Relaxed structures from a DFT study of interstitial H in a stack of amorphous HfO2 between TiN(111) electrodes with 5.2 more O per nm²

They can include metastable forms and reference structures, such as a clean host or a free molecule. Learned potentials proposed many of the starting structures, and made any amorphous part.

A periodic cell (HHf53N45O118Ti60), relaxed in r2SCAN:
277
Lattice="10.79 0 0 0.415 10.782 0 -0.3295 0.1799 26.0816" pbc="T T T"
Ti 7.985 1.766 0.037
Ti 8.864 4.644 0
Ti 6.655 6.779 0.048
Ti 7.554 9.74 0.036
Ti 5.86 3.941 0.069
Ti 4.693 8.959 0.053
N 8.418 0.099 1.126
N 0.49 0.808 1.117
N 3.371 1.522 1.104
N 6.293 2.236 1.118
N 9.203 2.985 1.138
N 1.307 3.699 1.081
N 4.185 4.429 1.082
N 7.148 5.114 1.125
N 10.04 5.854 1.131
N 2.159 6.579 1.078
N 7.948 8.009 1.111
N 10.858 8.712 1.077
N 2.982 9.475 1.08
N 5.907 10.181 1.15
N 5.044 7.291 1.167
Ti 6.713 0.586 2.324
Ti 9.624 1.292 2.29
Ti 1.72 2.01 2.298
Ti 4.637 2.732 2.297
Ti 7.532 3.451 2.317
Ti 10.45 4.189 2.309
Ti 2.562 4.899 2.274
Ti 5.443 5.613 2.314
Ti 8.375 6.323 2.309
Ti 0.483 7.06 2.27
Ti 3.394 7.76 2.295
Ti 6.305 8.481 2.323
Ti 9.219 9.209 2.307
Ti 1.324 9.932 2.294
Ti 4.22 10.654 2.295
N 2.966 3.214 3.549
N 1.734 8.256 3.541
N 2.147 0.349 3.556
N 5.052 1.062 3.572
N 7.965 1.786 3.574
N 0.071 2.501 3.564
N 5.878 3.932 3.567
N 8.793 4.647 3.576
N 0.896 5.376 3.551
N 3.796 6.095 3.556
N 6.716 6.806 3.572
N 9.616 7.529 3.557
N 4.633 8.984 3.565
N 7.549 9.683 3.572
N 10.458 10.408 3.556
Ti 8.387 0.119 4.832
Ti 0.475 0.828 4.82
Ti 3.401 1.529 4.846
Ti 6.28 2.263 4.832
Ti 9.206 2.966 4.842
Ti 1.317 3.694 4.84
Ti 4.205 4.409 4.787
Ti 7.15 5.135 4.839
Ti 10.014 5.854 4.836
Ti 2.135 6.564 4.782
Ti 5.052 7.315 4.835
Ti 7.949 8.008 4.816
Ti 10.873 8.724 4.818
Ti 2.974 9.461 4.834
Ti 5.874 10.168 4.835
N 2.533 4.883 5.949
N 6.73 0.587 6.013
N 9.608 1.309 6.019
N 1.724 2.031 6.043
N 4.632 2.722 6.011
N 7.543 3.479 6.032
N 5.479 5.638 5.989
N 8.361 6.312 6.022
N 0.479 7.071 5.991
N 3.402 7.793 6.013
N 6.283 8.464 6.031
N 9.216 9.223 5.99
N 1.299 9.916 6.016
N 10.448 4.179 6.07
N 4.235 10.659 6.054
Ti 3.762 6.035 7.038
Ti 2.122 0.325 7.13
Ti 3.021 3.285 7.135
Ti 5.822 3.953 7.128
Ti 0.927 5.44 7.119
Ti 9.584 7.53 7.064
Ti 1.774 8.243 7.134
Ti 7.533 9.664 7.09
Ti 10.448 10.437 7.134
Ti 5.131 1.055 7.185
Ti 7.945 1.837 7.154
Ti 0.031 2.448 7.201
Ti 8.778 4.665 7.233
Ti 6.738 6.792 7.195
Ti 4.663 9.012 7.19
H 8.26 0.119 8.008
O 1.335 3.723 8.286
O 5.017 7.273 8.306
O 3.403 1.535 8.364
O 6.299 2.396 8.378
O 4.191 4.536 8.391
O 7.093 5.019 8.43
O 10.039 5.987 8.423
O 10.931 8.682 8.43
O 2.748 9.492 8.416
O 0.538 0.861 8.495
O 6.077 10.06 8.453
O 9.156 2.762 8.587
O 2.268 6.329 8.609
O 8.124 8.167 8.611
Hf 4.02 6.431 9.797
Hf 9.961 7.52 9.879
Hf 1.176 10.08 9.857
Hf 6.741 3.684 10.023
O 9.852 10.523 9.98
Hf 1.304 4.553 10.075
Hf 7.164 9.358 10.174
Hf 3.538 1.309 10.272
Hf 9.507 1.671 10.416
O 0 3.292 10.746
O 5.346 5.162 10.737
O 7.547 1.919 10.764
O 5.035 2.578 10.837
O 0.284 6.135 10.852
O 5.819 8.088 10.915
O 2.981 10.465 10.889
O 5.513 10.784 10.864
O 3.188 7.785 10.993
O 2.477 2.884 11.114
O 0.567 8.597 11.095
O 8.109 4.979 11.159
O 8.539 7.974 11.217
O 2.739 5.389 11.351
O 0.376 0.795 11.569
Hf 4.404 9.221 11.929
O 7.738 10.239 12.004
Hf 6.184 1.262 12.198
Hf 4.124 3.968 12.157
Hf 6.632 5.976 12.225
Hf 1.544 7.102 12.177
O 9.381 2.403 12.567
Hf 0.893 2.732 12.651
Hf 9.043 4.412 12.954
O 2.504 8.925 13.031
O 0.263 4.587 13.074
Hf 8.811 8.831 13.104
O 2.36 1.154 13.283
O 5.141 5.229 13.4
O 10.592 7.673 13.423
Hf 1.301 10.564 13.352
O 5.267 10.586 13.395
O 4.803 2.456 13.461
O 4.825 7.951 13.542
O 7.425 7.357 13.555
O 10.057 10.401 13.677
O 2.631 3.783 13.773
O 6.961 1.411 14.154
O 2.078 6.581 14.176
O 0.277 1.673 14.404
Hf 6.319 3.684 14.418
Hf 9.076 1.442 14.476
O 8.455 3.413 14.687
O 9.292 5.697 14.818
Hf 3.238 2.068 14.865
Hf 3.286 8.232 14.865
O 7.815 9.559 14.901
Hf 6.137 10.787 15.142
Hf 6.21 7.352 15.177
O 2.03 9.896 15.225
Hf 0.104 6.733 15.283
Hf 2.888 5.005 15.52
O 6.646 5.437 15.642
O 4.585 3.81 15.667
O 4.269 6.623 15.707
O 5.139 9.071 15.815
O 10.27 8.533 16.102
O 4.266 0.958 16.168
O 1.001 5.101 16.254
O 2.322 2.825 16.448
Hf 8.541 4.64 16.427
O 8.812 0.983 16.461
O 1.873 7.488 16.516
O 6.987 3.167 16.704
Hf 8.72 9.687 16.842
O 7.265 8.055 16.939
Hf 1.237 9.39 17.009
O 9.91 3.337 17.287
O 6.899 10.739 17.288
O 9.788 6.085 17.412
Hf 5.468 4.673 17.52
O 3.388 5.111 17.568
O 1.579 0.448 17.681
O 3.392 9.029 17.725
O 10.438 10.3 17.923
Hf 10.531 1.519 18.044
O 7.364 5.332 17.96
Hf 5.454 9.186 17.967
Hf 3.162 1.847 18.146
Hf 7.129 1.815 18.233
Hf 3.041 7.009 18.224
O 5.15 2.761 18.285
Hf 0.418 4.707 18.251
O 5.124 7.086 18.273
Hf 8.27 7.02 18.567
O 8.602 9.086 18.837
O 1.067 2.806 19.01
O 1.214 8.654 18.991
O 4.561 10.824 19.002
O 8.982 1.615 19.312
O 1.605 5.97 19.368
Hf 2.655 10.117 19.559
O 7.233 3.372 19.735
O 5.113 5.016 19.741
O 6.25 1.095 19.916
O 9.86 4.645 19.859
O 5.972 8.837 19.926
Hf 10.292 9.424 19.943
O 3.388 2.726 20.013
O 0.484 0.32 20.089
O 3.432 7.83 20.144
O 7.486 6.58 20.313
Hf 5.325 3.058 20.452
Hf 5.376 6.839 20.545
Hf 1.759 1.902 20.904
Hf 8.869 3.126 20.851
Hf 5.558 10.591 20.986
Hf 9.469 6.321 21.155
Hf 1.924 6.802 21.244
O 0.063 7.838 21.185
O 3.223 10.812 21.491
O -0.1 2.599 21.86
O 4.913 1.595 22.017
O 3.648 6.037 21.971
O 10.06 10.196 21.996
O 8.502 4.707 22.171
O 0.598 5.517 22.161
O 7.295 10.233 22.207
O 7.747 2.096 22.354
O 2.483 3.324 22.432
O 5.603 4.061 22.401
O 6.213 6.822 22.458
O 1.872 8.418 22.545
O 5.04 9.126 22.471
O 8.841 7.644 22.611
Hf 8.446 0.422 23.211
Hf 7.035 8.507 23.198
Hf 10.689 8.576 23.238
Hf 0.662 3.8 23.327
Hf 3.333 9.531 23.34
Hf 3.753 4.634 23.367
Hf 7.076 5.274 23.427
Hf 5.945 2.263 23.54
O 8.869 9.448 24.494
O 2.178 5.008 24.64
O 0.938 9.956 24.608
O 6.562 0.711 24.692
O 4.347 2.958 24.702
O 7.134 3.63 24.74
O 5.146 5.631 24.701
O 9.276 1.422 24.794
O 1.296 2.32 24.762
O 10.122 4.331 24.796
O 7.918 6.498 24.807
O 0.121 7.272 24.782
O 3.206 8.062 24.807
O 3.876 10.814 24.8
O 6.065 8.659 24.93
Ti 1.766 0.582 25.983
Ti 0.546 5.599 26.03
Ti 3.512 6.359 26.034
Ti 1.431 8.444 26.042
Ti 10.192 10.579 26.047
Ti 4.694 1.216 26.061
Ti 10.51 2.639 26.059
Ti 2.625 3.34 26.056
Ti 9.264 7.644 26.06

A periodic cell (HHf53N45O118Ti60), relaxed in r2SCAN:
277
Lattice="10.79 0 0 0.415 10.782 0 -0.3295 0.1799 26.0816" pbc="T T T"
Ti 7.996 1.793 0.04
Ti 8.877 4.669 0.002
Ti 7.567 9.768 0.04
Ti 5.869 3.965 0.073
Ti 6.67 6.807 0.052
Ti 4.705 8.988 0.055
N 8.431 0.128 1.131
N 0.503 0.839 1.123
N 3.381 1.551 1.111
N 6.304 2.264 1.122
N 9.214 3.012 1.143
N 1.319 3.726 1.086
N 4.196 4.456 1.087
N 7.16 5.138 1.128
N 10.054 5.88 1.133
N 2.171 6.606 1.081
N 7.962 8.036 1.116
N 10.872 8.74 1.079
N 2.994 9.503 1.085
N 5.058 7.32 1.167
N 5.92 10.209 1.154
Ti 6.726 0.617 2.328
Ti 9.637 1.32 2.295
Ti 1.732 2.04 2.309
Ti 4.649 2.761 2.306
Ti 7.546 3.478 2.324
Ti 10.463 4.216 2.315
Ti 2.575 4.925 2.279
Ti 5.455 5.64 2.313
Ti 8.39 6.349 2.311
Ti 0.497 7.087 2.272
Ti 3.408 7.788 2.295
Ti 6.319 8.51 2.327
Ti 9.234 9.238 2.308
Ti 1.335 9.962 2.3
Ti 4.233 10.685 2.302
N 1.75 8.286 3.543
N 2.16 0.382 3.562
N 5.058 1.094 3.582
N 7.974 1.816 3.577
N 0.084 2.533 3.573
N 2.975 3.244 3.559
N 5.889 3.962 3.572
N 8.808 4.677 3.578
N 0.911 5.402 3.557
N 3.814 6.125 3.558
N 6.733 6.835 3.57
N 9.634 7.554 3.56
N 4.647 9.016 3.567
N 7.561 9.714 3.573
N 10.472 10.439 3.561
Ti 8.396 0.147 4.827
Ti 0.491 0.862 4.83
Ti 6.291 2.291 4.84
Ti 9.219 2.995 4.846
Ti 4.215 4.438 4.792
Ti 7.158 5.168 4.836
Ti 10.037 5.875 4.844
Ti 2.151 6.592 4.785
Ti 5.082 7.348 4.829
Ti 7.974 8.04 4.814
Ti 10.891 8.761 4.822
Ti 2.987 9.496 4.829
Ti 5.891 10.207 4.835
Ti 3.399 1.57 4.866
Ti 1.33 3.722 4.86
N 6.74 0.609 6.013
N 9.63 1.34 6.034
N 4.631 2.761 6.033
N 7.547 3.522 6.024
N 2.544 4.921 5.967
N 5.503 5.669 5.987
N 8.378 6.337 6.026
N 0.501 7.092 5.987
N 3.43 7.831 5.992
N 6.316 8.502 6.031
N 9.232 9.252 5.993
N 1.331 9.939 6.012
N 1.729 2.071 6.078
N 10.461 4.211 6.085
N 4.234 10.692 6.062
Ti 3.79 6.087 7.016
Ti 2.126 0.353 7.129
Ti 7.941 1.869 7.129
Ti 5.835 3.994 7.136
Ti 9.612 7.545 7.057
Ti 1.803 8.226 7.132
Ti 7.543 9.688 7.091
Ti 10.474 10.446 7.112
Ti 5.142 1.081 7.187
Ti 0.037 2.538 7.207
Ti 3.013 3.341 7.171
Ti 8.782 4.683 7.244
Ti 0.945 5.485 7.163
Ti 6.768 6.83 7.213
Ti 4.689 9.037 7.193
H 8.393 0.257 8.056
O 5.04 7.3 8.301
O 3.395 1.563 8.373
O 6.299 2.417 8.373
O 1.333 3.823 8.398
O 4.186 4.603 8.387
O 7.106 5.031 8.433
O 10.016 6.059 8.414
O 10.973 8.719 8.441
O 2.857 9.501 8.398
O 9.112 2.812 8.534
O 2.333 6.542 8.455
O 6.126 10.107 8.463
O 8.078 8.118 8.574
O 0.329 0.688 8.692
Hf 4.028 6.436 9.779
Hf 9.872 7.644 9.895
Hf 1.44 9.902 9.872
Hf 6.821 3.658 10.032
Hf 9.447 1.313 10.081
O 9.244 10.083 10.101
Hf 7.234 9.428 10.196
Hf 3.624 1.345 10.27
Hf 1.076 4.427 10.288
O 10.709 2.878 10.574
O 7.591 1.834 10.725
O 5.396 5.171 10.727
O 0.258 6.22 10.77
O 5.074 2.627 10.854
O 3.12 7.833 10.915
O 5.796 8.071 10.938
O 3.084 10.491 10.883
O 5.578 10.805 10.88
O 2.447 2.817 11.135
O 8.187 4.912 11.122
O 0.533 8.629 11.129
O 2.718 5.377 11.281
O 8.42 7.79 11.31
O 0.238 0.517 11.504
Hf 4.452 9.206 11.947
Hf 6.75 6.015 12.145
Hf 1.53 7.083 12.15
Hf 6.231 1.269 12.231
Hf 4.103 4.007 12.154
O 7.63 10.164 12.174
Hf 0.757 2.428 12.507
O 0.34 4.417 12.552
O 9.385 2.322 12.658
Hf 9.066 4.335 12.953
O 2.509 8.857 13.015
O 2.241 1.016 13.215
Hf 8.746 8.781 13.152
O 5.219 5.221 13.337
O 4.788 2.464 13.433
Hf 1.184 10.377 13.397
O 5.173 10.623 13.429
O 10.643 7.718 13.461
O 7.439 7.285 13.642
O 4.841 7.951 13.564
O 2.649 3.754 13.781
O 9.965 10.346 13.778
O 6.928 1.385 14.212
O 2.05 6.516 14.175
O 0.264 1.556 14.435
Hf 6.322 3.686 14.405
Hf 9.055 1.423 14.523
Hf 3.175 1.98 14.744
O 8.429 3.39 14.707
O 9.476 5.558 14.722
Hf 3.275 8.167 14.858
O 7.744 9.488 14.953
Hf 6.199 7.348 15.209
O 2.01 9.82 15.223
Hf 6.089 10.763 15.161
Hf 0.137 6.745 15.333
Hf 2.891 4.91 15.542
O 6.707 5.442 15.618
O 4.644 3.825 15.684
O 4.262 6.575 15.706
O 5.089 9.051 15.846
O 4.224 0.971 16.146
O 10.258 8.531 16.136
O 1.018 5.09 16.301
O 2.352 2.816 16.365
Hf 8.558 4.63 16.406
O 8.752 0.991 16.535
O 1.875 7.477 16.536
O 7.007 3.179 16.728
Hf 8.696 9.682 16.868
O 7.24 8.053 16.992
Hf 1.24 9.382 17.042
O 9.905 3.333 17.295
O 6.861 10.731 17.297
O 9.785 6.102 17.359
Hf 5.49 4.658 17.512
O 3.402 5.068 17.596
O 1.578 0.454 17.659
O 3.374 9.019 17.763
O 10.435 10.298 17.932
O 7.387 5.329 17.955
Hf 5.442 9.177 17.986
Hf 10.525 1.515 18.065
Hf 3.173 1.854 18.099
Hf 7.142 1.805 18.225
Hf 3.052 6.975 18.227
O 5.161 2.747 18.279
Hf 0.407 4.714 18.269
O 5.124 7.072 18.278
Hf 8.278 7.012 18.569
O 8.592 9.094 18.859
O 1.078 2.824 18.987
O 1.205 8.665 19.026
O 4.561 10.833 19
O 8.985 1.617 19.338
O 1.602 5.972 19.376
Hf 2.656 10.136 19.563
O 7.233 3.374 19.734
O 5.121 5.011 19.751
O 6.261 1.094 19.922
O 9.844 4.66 19.861
O 5.956 8.836 19.947
O 3.393 2.727 19.987
Hf 10.285 9.438 19.954
O 0.481 0.352 20.071
O 3.438 7.812 20.144
O 7.49 6.584 20.317
Hf 5.325 3.058 20.444
Hf 5.375 6.832 20.549
Hf 1.765 1.927 20.885
Hf 8.859 3.137 20.856
Hf 5.562 10.604 20.986
Hf 9.47 6.334 21.167
Hf 1.926 6.824 21.246
O 0.058 7.853 21.202
O 3.213 10.835 21.49
O -0.093 2.619 21.853
O 4.913 1.608 22.021
O 3.646 6.049 21.978
O 10.071 10.219 22.003
O 8.503 4.721 22.182
O 0.598 5.529 22.161
O 7.302 10.25 22.211
O 7.749 2.112 22.362
O 2.489 3.339 22.427
O 5.607 4.075 22.404
O 6.209 6.842 22.463
O 1.876 8.437 22.546
O 5.037 9.162 22.492
O 8.838 7.666 22.616
Hf 8.451 0.44 23.219
Hf 7.03 8.527 23.198
Hf 10.692 8.596 23.243
Hf 0.667 3.814 23.322
Hf 3.323 9.567 23.346
Hf 3.757 4.647 23.368
Hf 7.076 5.294 23.433
Hf 5.948 2.281 23.539
O 8.884 9.471 24.504
O 2.188 5.028 24.642
O 0.956 9.981 24.608
O 6.572 0.734 24.697
O 4.356 2.978 24.708
O 7.141 3.651 24.743
O 5.152 5.652 24.705
O 9.287 1.448 24.796
O 1.308 2.344 24.769
O 10.136 4.354 24.798
O 7.926 6.518 24.812
O 0.132 7.297 24.787
O 3.214 8.092 24.813
O 3.886 10.843 24.809
O 6.078 8.684 24.939
Ti 1.777 0.608 25.989
Ti 0.558 5.624 26.032
Ti 3.522 6.386 26.038
Ti 1.443 8.472 26.045
Ti 4.701 1.242 26.067
Ti 10.52 2.668 26.064
Ti 2.637 3.368 26.061
Ti 9.275 7.669 26.064
Ti 10.207 10.608 26.05

A periodic cell (HHf53N45O118Ti60), relaxed in r2SCAN:
277
Lattice="10.79 0 0 0.415 10.782 0 -0.3295 0.1799 26.0816" pbc="T T T"
Ti 7.99 1.792 0.046
Ti 8.868 4.669 0.006
Ti 7.558 9.766 0.047
Ti 5.864 3.963 0.077
Ti 6.663 6.806 0.058
Ti 4.7 8.988 0.061
N 8.425 0.126 1.135
N 0.497 0.836 1.13
N 3.377 1.549 1.114
N 6.298 2.262 1.128
N 9.207 3.01 1.148
N 1.313 3.725 1.089
N 4.191 4.454 1.093
N 7.154 5.137 1.133
N 10.048 5.879 1.136
N 2.165 6.605 1.086
N 7.953 8.036 1.123
N 10.863 8.739 1.086
N 2.986 9.503 1.091
N 5.05 7.32 1.173
N 5.913 10.207 1.163
Ti 6.719 0.615 2.336
Ti 9.631 1.318 2.304
Ti 1.727 2.038 2.31
Ti 4.645 2.758 2.311
Ti 7.538 3.476 2.33
Ti 10.455 4.213 2.318
Ti 2.568 4.925 2.282
Ti 5.45 5.639 2.318
Ti 8.383 6.35 2.316
Ti 0.489 7.087 2.279
Ti 3.4 7.789 2.299
Ti 6.312 8.509 2.338
Ti 9.225 9.237 2.32
Ti 1.327 9.96 2.311
Ti 4.225 10.682 2.308
N 2.151 0.38 3.569
N 5.054 1.091 3.587
N 7.969 1.811 3.588
N 0.077 2.53 3.573
N 2.973 3.242 3.559
N 5.886 3.956 3.578
N 8.8 4.676 3.582
N 0.903 5.403 3.559
N 3.807 6.125 3.564
N 6.724 6.833 3.58
N 9.625 7.558 3.567
N 1.739 8.288 3.553
N 4.641 9.014 3.574
N 7.556 9.714 3.587
N 10.462 10.437 3.574
Ti 8.39 0.141 4.848
Ti 0.482 0.863 4.834
Ti 1.326 3.722 4.848
Ti 4.219 4.437 4.795
Ti 7.154 5.172 4.838
Ti 10.024 5.879 4.844
Ti 2.142 6.6 4.784
Ti 5.066 7.35 4.841
Ti 7.966 8.033 4.829
Ti 10.876 8.764 4.84
Ti 2.994 9.492 4.836
Ti 5.883 10.211 4.846
Ti 3.394 1.562 4.867
Ti 6.29 2.281 4.856
Ti 9.211 2.993 4.851
N 6.737 0.605 6.039
N 9.622 1.337 6.039
N 4.636 2.756 6.032
N 7.542 3.511 6.036
N 2.541 4.916 5.96
N 5.489 5.664 5.989
N 8.371 6.337 6.034
N 0.488 7.096 5.993
N 3.412 7.829 5.998
N 9.219 9.253 6.013
N 1.304 9.941 6.04
N 1.731 2.068 6.059
N 10.454 4.207 6.074
N 6.308 8.505 6.055
N 4.225 10.69 6.072
Ti 3.77 6.089 7.02
Ti 5.834 3.993 7.149
Ti 0.932 5.478 7.14
Ti 9.603 7.556 7.07
Ti 1.795 8.223 7.148
Ti 7.534 9.686 7.11
Ti 2.102 0.361 7.15
Ti 5.127 1.081 7.196
Ti 7.961 1.859 7.163
Ti 0.06 2.51 7.19
Ti 3.019 3.32 7.155
Ti 8.781 4.682 7.244
Ti 6.742 6.795 7.21
Ti 4.649 9.033 7.2
Ti 10.426 10.47 7.196
H 8.494 0.309 8.339
O 1.341 3.797 8.343
O 5.028 7.296 8.326
O 3.397 1.563 8.388
O 6.294 2.429 8.381
O 4.165 4.587 8.386
O 10.022 6.017 8.407
O 10.957 8.685 8.445
O 2.809 9.508 8.397
O 9.122 2.929 8.514
O 7.099 5.01 8.455
O 2.299 6.481 8.496
O 6.096 10.096 8.468
O 0.457 0.847 8.6
O 8.092 8.16 8.622
Hf 4.015 6.378 9.769
Hf 9.891 7.544 9.883
Hf 1.291 9.961 9.872
Hf 9.554 1.443 10.007
Hf 6.867 3.607 10.05
Hf 1.165 4.442 10.199
Hf 7.139 9.36 10.18
Hf 3.605 1.304 10.283
O 7.635 1.66 10.557
O 10.709 3.021 10.618
O 5.409 5.13 10.717
O 0.279 6.156 10.792
O 5.082 2.589 10.869
O 3.033 10.465 10.878
O 5.559 10.758 10.89
O 3.158 7.765 10.961
O 5.817 8.042 10.971
O 2.443 2.818 11.11
O 8.162 5.045 11.089
O 0.495 8.593 11.116
O 2.723 5.35 11.304
O 8.442 7.833 11.284
O 0.235 0.575 11.499
Hf 4.396 9.205 11.948
O 7.804 10.199 12.01
Hf 4.087 3.981 12.148
Hf 6.746 6.153 12.064
Hf 6.308 1.241 12.204
Hf 1.521 7.072 12.161
O 6.988 3.249 12.37
Hf 0.779 2.529 12.561
O 9.446 2.319 12.67
O 0.287 4.471 12.731
Hf 9.016 4.326 12.892
O 2.489 8.874 13.013
O 2.292 1.06 13.212
O 5.265 5.218 13.245
Hf 8.803 8.796 13.152
O 4.801 2.448 13.424
O 10.615 7.693 13.45
Hf 1.224 10.452 13.387
O 5.259 10.575 13.392
O 4.813 7.94 13.55
O 7.411 7.363 13.595
O 2.649 3.767 13.759
O 10.008 10.365 13.79
O 6.982 1.309 14.198
O 2.045 6.525 14.175
Hf 6.339 3.732 14.345
Hf 9.088 1.451 14.528
O 0.311 1.581 14.459
O 8.42 3.403 14.696
O 9.41 5.599 14.744
Hf 3.213 2.008 14.762
Hf 3.267 8.169 14.858
O 7.774 9.484 14.938
Hf 6.202 7.356 15.193
O 2.019 9.832 15.22
Hf 6.116 10.759 15.151
Hf 0.115 6.727 15.326
Hf 2.889 4.924 15.543
O 4.654 3.828 15.641
O 6.692 5.448 15.611
O 4.269 6.572 15.684
O 5.098 9.047 15.835
O 4.237 0.959 16.131
O 10.265 8.524 16.133
O 1.01 5.086 16.292
O 2.377 2.839 16.376
Hf 8.552 4.636 16.404
O 8.766 0.997 16.542
O 1.881 7.472 16.535
O 7.007 3.182 16.732
Hf 8.708 9.684 16.862
O 7.244 8.056 16.982
Hf 1.245 9.38 17.031
O 9.906 3.334 17.29
O 6.872 10.73 17.29
O 9.785 6.098 17.373
Hf 5.493 4.655 17.498
O 3.41 5.08 17.582
O 1.579 0.455 17.661
O 3.377 9.021 17.758
O 7.376 5.341 17.948
O 10.442 10.293 17.929
Hf 5.445 9.18 17.977
Hf 10.522 1.513 18.061
Hf 3.171 1.855 18.11
Hf 7.145 1.806 18.221
Hf 3.051 6.982 18.231
O 5.156 2.748 18.274
Hf 0.403 4.713 18.269
O 5.122 7.081 18.275
Hf 8.276 7.018 18.568
O 8.597 9.095 18.855
O 1.077 2.821 18.987
O 1.21 8.661 19.021
O 4.559 10.836 18.997
O 8.986 1.617 19.339
O 1.607 5.966 19.377
Hf 2.657 10.134 19.561
O 7.234 3.376 19.731
O 5.12 5.015 19.747
O 6.259 1.097 19.919
O 9.846 4.657 19.864
O 5.958 8.84 19.942
O 3.391 2.729 19.993
Hf 10.289 9.435 19.952
O 0.481 0.346 20.074
O 3.437 7.817 20.149
O 7.489 6.586 20.315
Hf 5.326 3.062 20.442
Hf 5.376 6.834 20.547
Hf 1.763 1.923 20.888
Hf 8.858 3.135 20.858
Hf 5.564 10.604 20.985
Hf 9.468 6.334 21.167
Hf 1.925 6.82 21.247
O 0.059 7.851 21.203
O 3.214 10.832 21.491
O -0.096 2.617 21.857
O 4.913 1.608 22.019
O 3.644 6.046 21.98
O 10.069 10.216 22.007
O 8.499 4.721 22.183
O 0.596 5.529 22.165
O 7.3 10.249 22.215
O 7.748 2.111 22.365
O 2.485 3.337 22.432
O 5.604 4.074 22.406
O 6.209 6.84 22.463
O 5.038 9.159 22.492
O 8.837 7.664 22.618
O 1.875 8.433 22.552
Hf 8.45 0.437 23.222
Hf 7.029 8.525 23.203
Hf 10.69 8.594 23.245
Hf 0.663 3.812 23.326
Hf 3.325 9.562 23.347
Hf 3.754 4.645 23.371
Hf 7.073 5.292 23.435
Hf 5.945 2.278 23.54
O 8.878 9.468 24.507
O 2.183 5.027 24.646
O 0.948 9.98 24.613
O 6.566 0.734 24.703
O 4.352 2.976 24.712
O 7.136 3.649 24.747
O 5.148 5.65 24.709
O 9.28 1.446 24.802
O 1.302 2.342 24.774
O 10.131 4.354 24.803
O 7.919 6.52 24.815
O 0.125 7.297 24.794
O 3.209 8.092 24.819
O 3.88 10.84 24.812
O 6.072 8.683 24.943
Ti 1.77 0.604 25.994
Ti 0.554 5.623 26.036
Ti 3.515 6.382 26.042
Ti 4.698 1.24 26.07
Ti 10.514 2.664 26.068
Ti 2.632 3.367 26.065
Ti 9.265 7.67 26.069
Ti 1.437 8.472 26.051
Ti 10.204 10.607 26.055
